Relaxed surfaces of NiPbMg4 (P4/nbm)

Miller indices refer to the conventional cell with roughly a = 6.5 Å, c = 6.0 Å. A slab's termination, or an adsorbate's site, needn't be the most stable one. Unless it was free, the lattice is the bulk crystal's, which may come from another functional.

A (001) slab with Cl added as an adsorbate (1 Cl, 16 Mg, 4 Ni and 4 Pb atoms), relaxed in r2SCAN with the first 17 atoms held:
25
Lattice="6.6977 0 0 0 6.6977 0 0 0 25.4914" pbc="T T F"
Pb 3.349 3.349 6.009
Mg 4.619 1.086 7.468
Mg 1.086 2.079 7.468
Mg 5.612 4.619 7.468
Mg 2.079 5.612 7.468
Ni 0 0 8.776
Ni 3.349 3.349 8.761
Mg 2.241 1.07 9.897
Mg 5.627 2.241 9.897
Mg 1.07 4.457 9.897
Mg 4.457 5.627 9.897
Pb 3.349 3.349 11.435
Pb 0 0 11.556
Mg 4.419 1.108 13.095
Mg 1.108 2.279 13.095
Mg 5.59 4.419 13.095
Mg 2.279 5.59 13.095
Ni 3.348 3.349 14.168
Ni 0 0.001 14.336
Mg 2.309 1.221 15.463
Mg 5.389 2.324 15.497
Mg 1.308 4.376 15.499
Mg 4.389 5.479 15.463
Pb 0 0.004 16.974
Cl 6.694 3.354 17.293

A (001) slab with OH added as an adsorbate (1 H, 16 Mg, 4 Ni, 1 O and 4 Pb atoms), relaxed in r2SCAN with the first 17 atoms held:
26
Lattice="6.6977 0 0 0 6.6977 0 0 0 25.4914" pbc="T T F"
Pb 3.349 3.349 6.009
Mg 4.619 1.086 7.468
Mg 1.086 2.079 7.468
Mg 5.612 4.619 7.468
Mg 2.079 5.612 7.468
Ni 0 0 8.776
Ni 3.349 3.349 8.761
Mg 2.241 1.07 9.897
Mg 5.627 2.241 9.897
Mg 1.07 4.457 9.897
Mg 4.457 5.627 9.897
Pb 3.349 3.349 11.435
Pb 0 0 11.556
Mg 4.419 1.108 13.095
Mg 1.108 2.279 13.095
Mg 5.59 4.419 13.095
Mg 2.279 5.59 13.095
Ni 3.358 3.353 14.186
Ni 6.688 0.034 14.317
Mg 5.466 2.425 15.452
Mg 4.469 5.451 15.492
Mg 2.334 1.191 15.558
Mg 1.536 4.727 15.741
O 2.929 6.126 16.562
Pb 6.508 0.219 16.969
H 3.048 6.233 17.512

A (001) slab with OH added as an adsorbate (1 H, 16 Mg, 4 Ni, 1 O and 4 Pb atoms), relaxed in r2SCAN with the first 17 atoms held:
26
Lattice="6.6977 0 0 0 6.6977 0 0 0 25.4914" pbc="T T F"
Pb 3.349 3.349 6.009
Mg 4.619 1.086 7.468
Mg 1.086 2.079 7.468
Mg 5.612 4.619 7.468
Mg 2.079 5.612 7.468
Ni 0 0 8.776
Ni 3.349 3.349 8.761
Mg 2.241 1.07 9.897
Mg 5.627 2.241 9.897
Mg 1.07 4.457 9.897
Mg 4.457 5.627 9.897
Pb 3.349 3.349 11.435
Pb 0 0 11.556
Mg 4.419 1.108 13.095
Mg 1.108 2.279 13.095
Mg 5.59 4.419 13.095
Mg 2.279 5.59 13.095
Ni 3.35 3.35 14.182
Ni -0.001 -0.001 14.295
Mg 2.295 1.248 15.49
Mg 5.437 2.358 15.544
Mg 1.272 4.342 15.543
Mg 4.377 5.472 15.469
O 0.048 3.301 16.68
Pb 6.684 6.684 16.908
H 6.682 3.393 17.633

A (001) slab (16 Mg, 4 Ni and 4 Pb atoms), relaxed in r2SCAN with the first 17 atoms held:
24
Lattice="6.6977 0 0 0 6.6977 0 0 0 25.4914" pbc="T T F"
Pb 3.349 3.349 6.009
Mg 4.619 1.086 7.468
Mg 1.086 2.079 7.468
Mg 5.612 4.619 7.468
Mg 2.079 5.612 7.468
Ni 0 0 8.776
Ni 3.349 3.349 8.761
Mg 2.241 1.07 9.897
Mg 5.627 2.241 9.897
Mg 1.07 4.457 9.897
Mg 4.457 5.627 9.897
Pb 3.349 3.349 11.435
Pb 0 0 11.556
Mg 4.419 1.108 13.095
Mg 1.108 2.279 13.095
Mg 5.59 4.419 13.095
Mg 2.279 5.59 13.095
Ni 0.001 0.003 14.204
Ni 3.35 3.349 14.207
Mg 2.262 1.27 15.523
Mg 5.432 2.261 15.522
Mg 1.269 4.433 15.524
Mg 4.436 5.43 15.522
Pb -0.001 6.696 16.975
